Relaxed structures: Pm-3m NbRh3(100) on Cmc21 Ca3Ti2O7(100)

2 cells of NbRh3(100) on 1 of Ca3Ti2O7(100), with [01-1] along [010]; the film is strained by −0.4% and −1.1% in the plane and +0.8% along its normal. The learned potential PET-MAD placed the film on the substrate, for up to three pairs of terminations. DFT then relaxed up to 6 Å on each side of the interface, with the rest of the substrate held and the rest of the film rigid, and the same atoms of each slab alone.

The interface (12 Ca, 6 Nb, 28 O, 18 Rh and 8 Ti atoms), relaxed in r2SCAN+rVV10:
72
Lattice="5.3996 0 0 0 5.4357 0 0 0 43.2" pbc="T T F"
O 3.705 0.065 7
O 1.698 2.784 6.999
Ca 1.457 0.459 7.21
Ca 3.951 3.181 7.211
O 5.151 1.801 8.622
O 0.252 4.52 8.623
Ti 4.054 0.261 8.855
Ti 1.35 2.978 8.853
O 2.455 1.294 9.156
O 2.946 4.013 9.156
Ca 1.363 0.009 10.818
O 4.432 0.291 10.803
Ca 4.04 2.73 10.818
O 0.969 3.008 10.803
O 2.491 1.343 12.427
O 2.909 4.061 12.427
Ti 4.052 0.228 12.722
Ti 1.348 2.946 12.722
O 5.189 1.768 12.96
O 0.211 4.486 12.96
Ca 1.393 0.407 14.434
Ca 4.006 3.125 14.434
O 3.713 0.103 14.628
O 1.687 2.821 14.628
O 1.013 0.103 16.661
O 4.387 2.821 16.661
Ca 4.093 0.407 16.855
Ca 1.306 3.125 16.855
O 2.489 1.768 18.329
O 2.911 4.486 18.329
Ti 1.352 0.228 18.567
Ti 4.048 2.946 18.567
O 5.191 1.343 18.862
O 0.209 4.061 18.862
Ca 4.087 0.011 20.491
O 1.733 0.283 20.512
Ca 1.311 2.728 20.491
O 3.666 3.001 20.512
O 5.235 1.391 22.178
O 0.163 4.109 22.178
Ti 1.38 0.2 22.388
Ti 4.018 2.918 22.388
O 2.535 1.718 22.661
O 2.863 4.436 22.661
Ca 4.114 0.336 24.067
Ca 1.284 3.054 24.067
O 1.082 0.133 24.417
O 4.316 2.85 24.418
Nb 1.313 0.186 26.418
Nb 4.084 2.904 26.418
Rh 3.975 0.179 26.769
Rh 1.422 2.897 26.77
Rh 5.396 1.543 28.527
Rh 0 4.261 28.528
Rh 2.7 1.542 28.609
Rh 2.696 4.26 28.609
Nb 1.346 0.183 30.487
Rh 4.061 0.182 30.504
Rh 1.336 2.9 30.504
Nb 4.05 2.901 30.487
Rh 2.698 1.542 32.431
Rh 5.398 1.542 32.429
Rh 2.698 4.26 32.429
Rh 5.397 4.26 32.431
Nb 1.349 0.182 34.418
Rh 4.049 0.181 34.379
Rh 1.349 2.899 34.379
Nb 4.048 2.9 34.418
Rh 0.001 1.539 36.195
Rh 2.701 1.54 36.195
Rh 0.002 4.258 36.195
Rh 2.701 4.257 36.195

The strained slab of Pm-3m NbRh3(100) alone (6 Nb and 18 Rh atoms), relaxed in r2SCAN+rVV10:
24
Lattice="5.3996 0 0 0 5.4357 0 0 0 23.04" pbc="T T F"
Rh 4.045 0.186 6.714
Rh 1.345 2.903 6.714
Nb 1.347 0.186 6.805
Nb 4.047 2.904 6.805
Rh 2.696 1.545 8.619
Rh 5.396 1.545 8.619
Rh 2.696 4.263 8.619
Rh 5.395 4.263 8.619
Nb 1.346 0.186 10.608
Rh 4.046 0.186 10.581
Rh 1.346 2.904 10.581
Nb 4.046 2.904 10.608
Rh 2.695 1.545 12.514
Rh 5.396 1.545 12.512
Rh 2.696 4.263 12.512
Rh 5.395 4.263 12.514
Nb 1.346 0.185 14.502
Rh 4.046 0.184 14.462
Rh 1.346 2.902 14.462
Nb 4.046 2.903 14.502
Rh 2.699 1.543 16.279
Rh 5.398 1.542 16.279
Rh 2.698 4.26 16.279
Rh 5.399 4.261 16.279

The interface (12 Ca, 6 Nb, 28 O, 18 Rh and 8 Ti atoms), relaxed in r2SCAN+rVV10:
72
Lattice="5.3996 0 0 0 5.4357 0 0 0 43.2" pbc="T T F"
O 3.705 0.065 7.03
O 1.698 2.784 7.03
Ca 1.457 0.459 7.241
Ca 3.951 3.181 7.242
O 5.151 1.801 8.653
O 0.252 4.52 8.654
Ti 4.054 0.261 8.886
Ti 1.35 2.978 8.884
O 2.455 1.294 9.186
O 2.946 4.013 9.187
Ca 1.363 0.009 10.848
O 4.432 0.291 10.833
Ca 4.04 2.73 10.849
O 0.969 3.008 10.834
O 2.491 1.343 12.458
O 2.909 4.061 12.458
Ti 4.052 0.228 12.752
Ti 1.348 2.946 12.752
O 5.189 1.768 12.99
O 0.211 4.486 12.99
Ca 1.393 0.407 14.464
Ca 4.006 3.125 14.464
O 3.713 0.103 14.659
O 1.687 2.821 14.659
O 1.013 0.103 16.692
O 4.387 2.821 16.692
Ca 4.093 0.407 16.886
Ca 1.306 3.125 16.886
O 2.489 1.768 18.36
O 2.911 4.486 18.36
Ti 1.352 0.228 18.598
Ti 4.048 2.946 18.598
O 5.191 1.343 18.892
O 0.209 4.061 18.892
Ca 4.069 0.001 20.509
O 1.733 0.281 20.521
Ca 1.334 2.72 20.509
O 3.669 3.001 20.521
O 5.185 1.321 22.151
O 0.219 4.04 22.157
Ti 1.361 0.244 22.45
Ti 4.052 2.958 22.448
O 2.478 1.772 22.667
O 2.927 4.489 22.668
Ca 4.113 0.433 24.09
Ca 1.306 3.156 24.089
O 1.038 0.068 24.349
O 4.367 2.78 24.346
Rh 4.082 2.58 26.529
Rh 1.341 5.259 26.533
Rh 1.371 2.507 26.757
Rh 4.037 5.245 26.757
Nb 0.013 3.895 28.446
Nb 2.702 1.168 28.452
Rh 5.376 1.183 28.527
Rh 2.685 3.892 28.524
Rh 1.345 2.533 30.461
Rh 4.045 2.533 30.463
Rh 4.043 5.25 30.461
Rh 1.344 5.251 30.46
Nb 2.697 1.174 32.357
Rh 5.397 1.17 32.394
Rh 2.697 3.888 32.394
Nb 5.397 3.892 32.357
Rh 1.345 2.53 34.356
Rh 4.046 2.531 34.356
Rh 1.346 5.248 34.356
Rh 4.045 5.247 34.356
Nb 2.7 1.175 36.197
Rh 5.396 1.171 36.225
Nb 0.001 3.893 36.197
Rh 2.696 3.889 36.225

The strained slab of Pm-3m NbRh3(100) alone (6 Nb and 18 Rh atoms), relaxed in r2SCAN+rVV10:
24
Lattice="5.3996 0 0 0 5.4357 0 0 0 23.04" pbc="T T F"
Rh 1.357 2.505 6.726
Rh 4.057 2.505 6.726
Rh 1.357 5.223 6.726
Rh 4.057 5.223 6.726
Nb 2.707 1.146 8.49
Nb 0.007 3.864 8.49
Rh 0.007 1.146 8.584
Rh 2.707 3.864 8.584
Rh 1.357 2.505 10.512
Rh 4.057 2.505 10.512
Rh 1.357 5.223 10.512
Rh 4.057 5.223 10.512
Rh 0.007 1.145 12.448
Nb 2.707 1.148 12.411
Nb 0.007 3.866 12.411
Rh 2.707 3.862 12.448
Rh 1.355 2.504 14.41
Rh 4.056 2.505 14.41
Rh 1.356 5.223 14.41
Rh 4.055 5.222 14.41
Rh 0.007 1.145 16.279
Nb 2.711 1.149 16.251
Nb 0.011 3.867 16.251
Rh 2.707 3.863 16.279
